Relaxed surfaces of AgAsS2 (R-3)

Miller indices refer to the conventional cell with roughly a = 14.0 Å, c = 9.1 Å. A slab's termination, or an adsorbate's site, needn't be the most stable one. Unless it was free, the lattice is the bulk crystal's, which may come from another functional.

A (0001) slab (24 Ag, 24 As and 48 S atoms), relaxed in r2SCAN+rVV10:
96
Lattice="13.9101 0 0 6.9551 12.0465 0 0 0 26.3687" pbc="T T F"
As 14.344 1.972 7.224
As 8.446 10.685 7.224
As 18.94 11.436 7.224
Ag 16.376 5.292 8.167
Ag 10.305 7.265 8.167
Ag 15.049 11.536 8.167
S 5.849 0.343 8.264
S 1.941 0.616 8.272
S 12.407 1.373 8.272
S 10.688 4.894 8.264
S 4.328 6.809 8.264
S 6.518 10.058 8.272
S 8.371 2.557 8.512
S 4.984 3.518 8.512
S 7.51 5.971 8.512
S 14.66 3.695 8.629
S 9.78 9.549 8.629
S 17.29 10.848 8.629
As 6.402 2.038 9.591
As 8.944 4.525 9.591
As 5.52 5.483 9.591
Ag 12.493 4.121 9.953
Ag 18.004 8.759 9.953
Ag 11.233 11.213 9.953
Ag 9.846 0.993 10.107
Ag 2.892 3.023 10.107
Ag 8.127 8.03 10.107
As 15.33 6.621 10.512
As 11.979 7.507 10.512
As 14.421 9.965 10.512
S 3.716 1.067 11.6
S 11.128 2.685 11.6
S 13.374 6.041 11.608
S 6.021 8.295 11.6
S 15.902 8.561 11.608
S 12.455 9.491 11.608
S 16.683 5.297 11.675
S 10.156 6.996 11.675
S 14.891 11.8 11.675
S 14.422 1.936 11.758
S 8.375 10.635 11.758
S 18.933 11.522 11.758
As 1.958 0.55 12.875
As 12.455 1.421 12.875
As 6.452 10.076 12.875
Ag 5.75 0.069 13.078
Ag 10.976 4.945 13.078
Ag 4.14 7.033 13.078
Ag 15.115 3.947 13.29
Ag 9.771 9.029 13.29
Ag 16.844 11.117 13.29
As 8.41 2.595 13.494
As 4.997 3.466 13.494
As 7.458 5.986 13.494
S 6.443 2.08 14.611
S 8.887 4.54 14.611
S 5.535 5.427 14.611
S 12.929 4.262 14.694
S 17.664 9.066 14.694
S 11.137 10.765 14.694
S 9.737 1.331 14.769
S 3.239 2.949 14.769
S 15.365 6.572 14.76
S 11.919 7.501 14.76
S 7.889 7.767 14.769
S 14.447 10.021 14.76
As 13.399 6.097 15.856
As 15.841 8.555 15.856
As 12.491 9.441 15.856
Ag 4.063 0.992 16.262
Ag 11.019 3.023 16.262
Ag 5.783 8.032 16.262
Ag 16.587 4.849 16.416
Ag 9.816 7.303 16.416
Ag 15.327 11.941 16.416
As 14.464 1.977 16.777
As 8.39 10.579 16.777
As 18.876 11.537 16.777
S 6.205 0.32 17.74
S 10.53 5.214 17.74
S 4.13 6.513 17.74
S 1.971 0.497 17.857
S 12.494 1.458 17.857
S 6.4 10.091 17.857
S 8.459 2.643 18.096
S 5.014 3.4 18.096
S 15.016 3.672 18.105
S 7.392 6.004 18.096
S 9.582 9.253 18.105
S 17.132 11.168 18.105
Ag 12.771 4.526 18.202
Ag 17.515 8.797 18.202
Ag 11.444 10.77 18.202
As 6.521 2.044 19.145
As 8.88 4.626 19.145
As 5.464 5.377 19.145

A (4-1-32) slab (24 Ag, 24 As and 48 S atoms), relaxed in r2SCAN+rVV10 with the first 48 atoms held:
96
Lattice="8.5881 0 0 2.1202 22.0213 0 0 0 28.4425" pbc="T T F"
S 6.057 0.938 12.392
Ag 3.321 10.418 12.592
As 3.39 19.071 12.636
S 4.133 21.174 12.571
S 7.807 6.496 12.715
S 2.344 7.975 12.656
Ag 7.144 12.105 12.712
As 8.802 17.548 12.673
S 6.705 18.31 12.665
Ag 5.332 7.385 12.814
S 9.764 19.656 12.781
As 3.114 2.354 12.889
Ag 6.49 3.571 12.932
As 8.708 8.602 12.857
S 4.015 4.46 13.032
S 4.179 13.321 12.965
Ag 6.799 20.872 13.035
S 0.89 2.98 13.09
As 1.964 13.906 13.111
S 7.238 14.667 13.081
As 5.14 15.429 13.074
Ag 8.501 0.538 13.155
S 1.221 11.804 13.175
S 5.765 10.018 13.354
S 8.734 8.64 15.088
As 3.947 4.751 15.332
S 4.69 6.854 15.267
Ag 5.998 18.12 15.288
As 0.771 3.229 15.369
S 7.261 3.99 15.361
S 1.896 14.198 15.411
S 5.021 15.677 15.352
Ag 9.821 19.807 15.408
S 1.732 5.337 15.477
Ag 8.009 15.087 15.51
As 5.791 10.056 15.585
Ag 9.167 11.273 15.628
As 2.797 16.304 15.553
Ag 7.355 6.553 15.731
S 6.692 12.162 15.728
S 6.856 21.023 15.661
S 7.795 0.348 15.777
As 5.697 1.109 15.77
S 3.567 10.682 15.786
As 4.641 21.608 15.807
Ag 2.59 8.24 15.851
S 3.898 19.505 15.871
S 8.442 17.72 16.05
S 9.441 20.304 7.219
As 8.384 0.283 7.629
Ag 3.687 19.036 7.594
As 7.219 20.725 7.591
S 3.98 21.504 7.599
Ag 8.833 17.624 7.676
S 6.566 18.579 7.657
S 2.547 16.8 7.855
S 8.23 0.301 9.925
S 7.25 20.93 9.898
As 2.563 16.647 10.081
Ag 4.716 21.728 10.076
As 6.045 1.001 10.167
S 1.499 5.624 10.208
Ag 6.04 18.415 10.189
Ag 0.612 2.692 10.283
Ag 4.482 4.54 10.297
S 7.119 4.129 10.392
As 7.908 6.219 10.411
S 4.576 7.061 10.358
As 2.463 7.697 10.363
S 8.94 17.184 10.42
S 3.46 18.76 10.357
S 3.112 2.377 10.636
S 2.799 16.281 17.807
S 5.559 1.474 18.023
As 6.591 12.439 18.032
As 3.448 10.961 18.08
S 1.335 11.597 18.085
Ag 1.429 14.118 18.145
S 7.38 14.528 18.051
S 4.571 21.919 18.086
S 4.412 13.034 18.235
Ag 5.299 15.966 18.16
Ag 8.459 0.243 18.254
As 8.454 17.657 18.275
As 3.348 2.011 18.361
Ag 3.315 18.951 18.367
S 6.269 18.357 18.517
S 9.37 19.749 18.545
S 3.364 1.858 20.587
S 7.933 0.079 20.786
Ag 5.666 1.033 20.766
As 6.115 18.374 20.814
S 4.051 19.175 20.844
Ag 4.344 21.643 20.848
As 9.4 19.954 20.851
S 7.178 20.375 21.224
